Relaxed structures from a DFT study of the 180° domain wall on (21-30) in wurtzite Al0.583Sc0.417N

They can include metastable forms and reference structures, such as a clean host or a free molecule. Learned potentials proposed many of the starting structures, and made any amorphous part.

The alloy with the wall at one place (Al63N108Sc45), relaxed in r2SCAN+rVV10:
216
Lattice="9.9796 0 0 0 8.743 0 0.0118 3.0546 29.3" pbc="T T T"
N 2.72 0.458 0.19
Al 9.566 0.226 0.324
Al 4.618 0.365 0.319
N 7.652 0.101 0.518
N 0.075 1.976 0.73
Al 2.05 2.147 0.724
N 5.138 2.143 0.784
Sc 7.253 2.064 0.851
N 2.772 5.763 1.459
Al 4.69 5.853 1.506
Sc 9.569 5.965 1.552
N 5.028 7.761 1.649
N 0.27 7.87 1.649
Sc 2.316 7.791 1.71
N 7.443 5.955 1.776
Al 6.971 7.774 1.863
N 2.627 2.745 2.478
Al 4.564 2.811 2.494
Sc 9.705 2.818 2.581
N 7.627 2.885 2.722
Al 2.215 4.625 2.867
N 5.08 4.617 2.921
N 0.363 4.697 2.915
Al 7.006 4.629 3.056
Sc 9.673 8.482 3.546
N 7.461 8.587 3.543
Sc 4.715 8.455 3.632
N 2.576 8.447 3.708
N 5.136 1.744 3.949
N 0.307 1.577 4.046
Al 2.179 1.577 3.953
Al 7.025 1.653 4.027
Al 4.547 5.219 4.679
N 2.598 5.282 4.687
N 7.676 5.072 4.771
Sc 9.764 5.203 4.804
N 5.207 6.947 4.938
Sc 7.256 7.088 5.029
Al 2.075 7.154 5.034
N 0.073 7.22 5.166
N 2.716 2.287 5.606
Al 4.615 2.275 5.682
N 7.52 2.138 5.836
Sc 9.609 2.119 5.869
Al 2.169 4.002 6.132
N 5.145 4.065 6.098
Al 7.052 3.99 6.176
N 0.295 3.986 6.376
N 2.721 7.675 6.702
Sc 4.778 7.681 6.808
Al 9.514 7.731 6.931
N 5.103 0.986 6.994
N 7.527 7.787 7.023
Sc 2.235 0.897 7.11
Al 7.029 0.913 7.213
N 0.145 9.46 7.283
N 2.755 4.456 7.858
Al 4.63 4.594 7.869
N 7.654 4.631 7.92
Al 9.561 4.656 7.974
Sc 2.184 6.401 8.215
N 0.088 6.455 8.189
N 5.137 6.359 8.382
Al 7.068 6.447 8.366
Sc 4.727 1.556 8.944
N 7.454 1.508 9.027
N 2.592 1.65 9.006
Sc 9.62 1.542 9.092
N 5.273 3.485 9.205
Al 2.073 3.445 9.315
Al 7.119 3.423 9.326
N 0.149 3.568 9.427
Al 4.594 7.028 10.083
N 7.592 7.093 10.102
Sc 9.662 7.073 10.133
N 2.649 6.973 10.154
N 5.13 8.814 10.346
Al 7.042 8.912 10.406
Sc 2.23 8.98 10.471
N 0.13 9.026 10.636
N 2.604 4.064 11.018
N 7.614 4.018 11.113
Sc 4.689 4.064 11.074
Al 9.539 4.003 11.189
Al 2.077 5.796 11.528
Al 7.111 5.871 11.503
N 5.259 5.978 11.462
N 0.15 5.741 11.674
N 7.495 9.559 12.232
N 2.773 9.616 12.295
Sc 4.836 9.566 12.288
Al 9.446 9.573 12.293
Sc 2.089 2.753 12.545
Al 7.147 2.771 12.53
N 9.906 2.684 12.572
N 5.269 2.792 12.558
N 2.695 6.379 13.207
N 7.559 6.441 13.321
Al 9.506 6.412 13.336
Sc 4.765 6.456 13.398
Sc 2.131 8.289 13.684
Al 7.109 8.289 13.719
N 9.97 8.289 13.651
N 5.23 8.381 13.932
Al 9.458 3.342 14.307
N 7.53 3.422 14.308
N 2.755 3.288 14.395
Sc 4.827 3.278 14.519
N 0.008 5.127 14.655
Sc 2.158 5.161 14.779
Al 7.146 5.231 14.794
N 5.224 5.24 15.01
N 7.628 8.784 15.434
Al 9.523 8.931 15.377
N 2.764 8.865 15.542
N 9.867 2.049 15.676
Al 4.696 8.903 15.654
Sc 2.136 2.034 15.851
Sc 7.326 2.022 15.901
N 5.176 1.938 16.1
N 7.358 5.805 16.694
Sc 9.946 5.794 16.666
N 2.09 5.667 16.78
Al 5.344 5.814 16.777
N 9.712 7.822 16.88
Al 7.735 7.694 16.955
Sc 2.661 7.586 17.108
N 4.837 7.613 17.108
N 2.082 2.79 17.75
Al 5.331 2.69 17.823
Sc 9.949 2.711 17.779
N 7.307 2.756 17.89
Al 2.721 4.511 18.11
N 4.688 4.529 18.083
Al 7.72 4.583 18.179
N 9.57 4.618 18.321
N 7.287 8.429 18.655
Al 5.346 8.358 18.77
Sc 0.06 8.307 18.872
N 2.131 8.325 18.943
N 4.817 10.168 19.153
Sc 2.692 10.262 19.218
Al 7.712 10.205 19.251
N 9.608 10.262 19.404
Al 5.199 5.114 19.843
N 7.049 5.1 19.811
N 2.204 5.05 19.902
Al 0.278 5.13 19.984
N 9.59 6.863 20.275
Sc 2.783 7.006 20.34
Sc 7.496 7.041 20.27
N 4.983 7.081 20.254
Al 5.243 10.75 20.922
N 7.125 10.639 20.978
N 2.111 2.205 21.084
Al 0.238 10.912 21.061
N 4.658 3.847 21.187
Al 2.717 3.934 21.357
Sc 7.677 3.891 21.352
N 9.768 3.985 21.448
Sc 0.031 7.646 22.116
Al 5.314 7.756 22.084
N 2.09 7.572 22.17
N 7.259 7.745 22.295
N 4.71 9.541 22.28
Al 7.734 9.614 22.44
N 9.655 9.694 22.379
Sc 2.635 9.538 22.467
Sc 5.077 4.625 23.111
Al 0.287 4.587 23.206
N 2.262 4.577 23.202
N 7.154 4.647 23.202
N 4.578 6.604 23.371
Al 2.696 6.463 23.525
Al 7.738 6.393 23.603
N 9.648 6.32 23.654
N 7.269 10.364 24.132
Sc 5.127 10.261 24.238
Sc 0.175 10.245 24.291
N 2.33 10.239 24.41
Al 7.734 3.44 24.551
N 9.646 3.474 24.618
Al 2.717 3.346 24.671
N 4.589 3.45 24.744
N 7.148 6.916 25.3
Al 0.287 7.014 25.293
N 2.253 7.14 25.276
Sc 5.076 6.995 25.36
Sc 7.635 8.888 25.626
N 9.719 8.778 25.691
Al 2.767 8.961 25.762
N 4.686 8.97 25.816
N 7.116 4.046 26.225
N 2.113 3.774 26.4
Al 0.217 3.935 26.374
Al 5.237 3.979 26.416
Al 7.765 5.759 26.635
N 9.734 5.756 26.61
Sc 2.573 5.761 26.872
N 4.642 5.687 26.954
N 7.05 9.557 27.447
Al 5.168 9.574 27.524
N 2.399 9.548 27.599
Sc 0.236 9.594 27.553
Al 2.826 11.437 27.774
N 4.819 11.453 27.821
Sc 7.499 11.489 27.802
N 9.623 11.568 27.78
N 7.278 6.294 28.406
Al 5.291 6.345 28.565
Sc 9.945 6.463 28.551
N 2.122 6.567 28.716
N 4.886 8.229 28.954
Al 2.866 8.25 28.967
Sc 7.354 8.318 29.009
N 9.444 8.378 28.963
